Relaxed structures from a DFT study of SiBr2I adsorbed on Si-terminated ZrSi2(021) (axes c < a < b)

They can include metastable forms and reference structures, such as a clean host or a free molecule. Learned potentials proposed many of the starting structures, and made any amorphous part.

A slab (Br2ISi37Zr18), relaxed in rev-vdW-DF2 with the first 30 atoms held:
58
Lattice="9.9472 0 0 -3.7619 9.2084 0 0 0 25" pbc="T T F"
Si 2.498 0.55 6
Si 4.559 3.619 6
Si 6.621 6.689 6
Si 7.399 1.712 6.352
Si -0.487 4.781 6.352
Si 1.575 7.851 6.352
Zr 9.669 0.187 7.045
Zr 1.783 3.256 7.045
Zr 3.845 6.326 7.045
Zr 4.782 1.242 7.301
Zr 6.844 4.311 7.301
Zr -1.041 7.381 7.301
Si -0.833 2.787 7.994
Si 1.229 5.856 7.994
Si 3.291 8.926 7.994
Si 2.007 0.879 8.345
Si 4.068 3.949 8.345
Si 6.13 7.018 8.345
Si 5.917 2.707 9.291
Si -1.969 5.777 9.291
Si 0.093 8.846 9.291
Si 8.756 0.8 9.642
Si 0.871 3.869 9.642
Si 2.932 6.939 9.642
Zr 3.141 2.345 10.335
Zr 5.202 5.414 10.335
Zr -2.683 8.484 10.335
Zr 6.14 0.33 10.591
Zr 8.202 3.4 10.591
Zr 0.316 6.469 10.591
Si 0.497 1.877 11.258
Si 2.57 4.955 11.285
Si 4.637 8.025 11.264
Si 5.428 3.056 11.658
Si -2.494 6.118 11.678
Si -0.425 9.182 11.652
Si 7.232 1.831 12.589
Si -0.66 4.903 12.594
Si 1.408 7.956 12.575
Si -3.572 9.107 12.946
Si 2.201 2.885 12.981
Si 4.355 6.059 13.037
Zr 4.574 1.359 13.612
Zr -1.268 7.543 13.649
Zr 6.65 4.464 13.735
Zr 1.667 5.572 13.836
Zr -0.398 2.496 13.868
Zr 3.731 8.633 13.855
Si 3.914 3.973 14.273
Si 1.787 0.958 14.525
Si 5.995 7.254 14.523
Si 7.023 1.934 14.929
Si -0.812 5.047 14.935
Si 1.204 8.108 14.906
Si 3.804 4.053 16.577
I 6.2 4.835 16.992
Br 2.367 5.546 17.472
Br 3.563 2.138 17.718

A slab (Br2ISi37Zr18), relaxed in rev-vdW-DF2 with the first 30 atoms held:
58
Lattice="9.9472 0 0 -3.7619 9.2084 0 0 0 25" pbc="T T F"
Si 2.498 0.55 6
Si 4.559 3.619 6
Si 6.621 6.689 6
Si 7.399 1.712 6.352
Si -0.487 4.781 6.352
Si 1.575 7.851 6.352
Zr 9.669 0.187 7.045
Zr 1.783 3.256 7.045
Zr 3.845 6.326 7.045
Zr 4.782 1.242 7.301
Zr 6.844 4.311 7.301
Zr -1.041 7.381 7.301
Si -0.833 2.787 7.994
Si 1.229 5.856 7.994
Si 3.291 8.926 7.994
Si 2.007 0.879 8.345
Si 4.068 3.949 8.345
Si 6.13 7.018 8.345
Si 5.917 2.707 9.291
Si -1.969 5.777 9.291
Si 0.093 8.846 9.291
Si 8.756 0.8 9.642
Si 0.871 3.869 9.642
Si 2.932 6.939 9.642
Zr 3.141 2.345 10.335
Zr 5.202 5.414 10.335
Zr -2.683 8.484 10.335
Zr 6.14 0.33 10.591
Zr 8.202 3.4 10.591
Zr 0.316 6.469 10.591
Si 0.507 1.887 11.316
Si 2.574 4.962 11.268
Si 4.628 8.018 11.268
Si -0.401 9.178 11.637
Si 5.416 3.057 11.655
Si -2.482 6.108 11.655
Si 7.253 1.827 12.583
Si -0.648 4.873 12.583
Si 1.411 7.961 12.586
Si 2.285 2.986 13.027
Si 4.32 6.007 12.976
Si -3.6 9.033 13.027
Zr 4.597 1.388 13.606
Zr -1.247 7.497 13.607
Zr 6.624 4.459 13.655
Zr -0.398 2.495 13.934
Zr 1.672 5.568 13.862
Zr 3.725 8.624 13.862
Si 1.93 0.931 14.313
Si 3.913 4.126 14.541
Si 5.907 7.095 14.542
Si 6.997 1.949 14.91
Si -0.858 5.064 14.91
Si 1.191 8.108 14.922
Si 1.913 0.943 16.629
I -0.117 2.305 17.228
Br 3.711 1.897 17.59
Br -2.053 8.126 17.591

A slab (Br2ISi37Zr18), relaxed in rev-vdW-DF2 with the first 30 atoms held:
58
Lattice="9.9472 0 0 -3.7619 9.2084 0 0 0 25" pbc="T T F"
Si 2.498 0.55 6
Si 4.559 3.619 6
Si 6.621 6.689 6
Si 7.399 1.712 6.352
Si -0.487 4.781 6.352
Si 1.575 7.851 6.352
Zr 9.669 0.187 7.045
Zr 1.783 3.256 7.045
Zr 3.845 6.326 7.045
Zr 4.782 1.242 7.301
Zr 6.844 4.311 7.301
Zr -1.041 7.381 7.301
Si -0.833 2.787 7.994
Si 1.229 5.856 7.994
Si 3.291 8.926 7.994
Si 2.007 0.879 8.345
Si 4.068 3.949 8.345
Si 6.13 7.018 8.345
Si 5.917 2.707 9.291
Si -1.969 5.777 9.291
Si 0.093 8.846 9.291
Si 8.756 0.8 9.642
Si 0.871 3.869 9.642
Si 2.932 6.939 9.642
Zr 3.141 2.345 10.335
Zr 5.202 5.414 10.335
Zr -2.683 8.484 10.335
Zr 6.14 0.33 10.591
Zr 8.202 3.4 10.591
Zr 0.316 6.469 10.591
Si 0.51 1.881 11.264
Si 2.57 4.956 11.286
Si 4.636 8.038 11.258
Si 5.409 3.028 11.657
Si -2.475 6.129 11.652
Si -0.421 9.203 11.678
Si 7.226 1.821 12.589
Si -0.646 4.896 12.575
Si 1.397 7.965 12.594
Si -3.596 9.071 12.946
Si 2.223 2.886 13.038
Si 4.346 6.08 12.981
Zr 6.657 4.46 13.611
Zr -1.277 7.529 13.649
Zr 4.568 1.364 13.734
Zr 1.657 5.558 13.838
Zr -0.396 2.489 13.855
Zr 3.724 8.633 13.868
Si 3.989 4.082 14.272
Si 1.738 0.914 14.523
Si 5.974 7.192 14.525
Si 7.05 1.976 14.929
Si -0.866 5.027 14.906
Si 1.206 8.053 14.935
Si 3.873 4.16 16.576
I 4.051 1.646 16.991
Br 1.946 4.938 17.459
Br 5.551 5.105 17.725

A slab (Br2ISi37Zr18), relaxed in rev-vdW-DF2 with the first 30 atoms held:
58
Lattice="9.9472 0 0 -3.7619 9.2084 0 0 0 25" pbc="T T F"
Si 2.498 0.55 6
Si 4.559 3.619 6
Si 6.621 6.689 6
Si 7.399 1.712 6.352
Si -0.487 4.781 6.352
Si 1.575 7.851 6.352
Zr 9.669 0.187 7.045
Zr 1.783 3.256 7.045
Zr 3.845 6.326 7.045
Zr 4.782 1.242 7.301
Zr 6.844 4.311 7.301
Zr -1.041 7.381 7.301
Si -0.833 2.787 7.994
Si 1.229 5.856 7.994
Si 3.291 8.926 7.994
Si 2.007 0.879 8.345
Si 4.068 3.949 8.345
Si 6.13 7.018 8.345
Si 5.917 2.707 9.291
Si -1.969 5.777 9.291
Si 0.093 8.846 9.291
Si 8.756 0.8 9.642
Si 0.871 3.869 9.642
Si 2.932 6.939 9.642
Zr 3.141 2.345 10.335
Zr 5.202 5.414 10.335
Zr -2.683 8.484 10.335
Zr 6.14 0.33 10.591
Zr 8.202 3.4 10.591
Zr 0.316 6.469 10.591
Si 0.508 1.887 11.287
Si 2.574 4.969 11.258
Si 4.633 8.02 11.264
Si 5.411 3.059 11.652
Si -2.482 6.133 11.677
Si -0.414 9.166 11.656
Si 7.24 1.826 12.575
Si -0.663 4.895 12.594
Si 1.403 7.959 12.589
Si 4.291 6 12.948
Si 2.285 3.01 12.98
Si -3.602 9.024 13.037
Zr 4.595 1.391 13.61
Zr 6.61 4.459 13.649
Zr -1.256 7.503 13.733
Zr -0.405 2.488 13.842
Zr 1.663 5.564 13.869
Zr 3.728 8.627 13.856
Si 1.928 1.013 14.27
Si 3.911 4.12 14.526
Si 5.862 7.053 14.524
Si 7.018 1.957 14.906
Si -0.855 4.985 14.935
Si 1.226 8.115 14.928
Si 1.812 1.091 16.573
I -1.772 7.786 16.992
Br -0.123 1.87 17.442
Br 3.483 2.032 17.734

A slab (Br2ISi37Zr18), relaxed in rev-vdW-DF2 with the first 30 atoms held:
58
Lattice="9.9472 0 0 -3.7619 9.2084 0 0 0 25" pbc="T T F"
Si 2.498 0.55 6
Si 4.559 3.619 6
Si 6.621 6.689 6
Si 7.399 1.712 6.352
Si -0.487 4.781 6.352
Si 1.575 7.851 6.352
Zr 9.669 0.187 7.045
Zr 1.783 3.256 7.045
Zr 3.845 6.326 7.045
Zr 4.782 1.242 7.301
Zr 6.844 4.311 7.301
Zr -1.041 7.381 7.301
Si -0.833 2.787 7.994
Si 1.229 5.856 7.994
Si 3.291 8.926 7.994
Si 2.007 0.879 8.345
Si 4.068 3.949 8.345
Si 6.13 7.018 8.345
Si 5.917 2.707 9.291
Si -1.969 5.777 9.291
Si 0.093 8.846 9.291
Si 8.756 0.8 9.642
Si 0.871 3.869 9.642
Si 2.932 6.939 9.642
Zr 3.141 2.345 10.335
Zr 5.202 5.414 10.335
Zr -2.683 8.484 10.335
Zr 6.14 0.33 10.591
Zr 8.202 3.4 10.591
Zr 0.316 6.469 10.591
Si 0.498 1.882 11.291
Si 2.569 4.965 11.257
Si 4.638 8.039 11.27
Si 5.452 3.037 11.646
Si -2.452 6.11 11.649
Si -0.389 9.153 11.632
Si 7.278 1.808 12.585
Si -0.612 4.866 12.568
Si 1.431 7.926 12.585
Si 2.211 2.924 12.96
Si 4.372 6.072 13.007
Si -3.624 9.024 13.002
Zr 4.614 1.34 13.578
Zr 6.694 4.462 13.637
Zr -1.248 7.499 13.637
Zr 1.692 5.535 13.834
Zr -0.394 2.486 13.914
Zr 3.724 8.624 13.871
Si 4.06 3.968 14.187
Si 1.961 0.925 14.345
Si 5.968 7.142 14.587
Si 6.991 1.944 14.919
Si -0.841 5.048 14.896
Si 1.194 8.088 14.927
Si 2.037 1.894 16.428
I 2.827 4.623 16.544
Br -0.167 2.22 17.023
Br 3.078 0.996 18.209
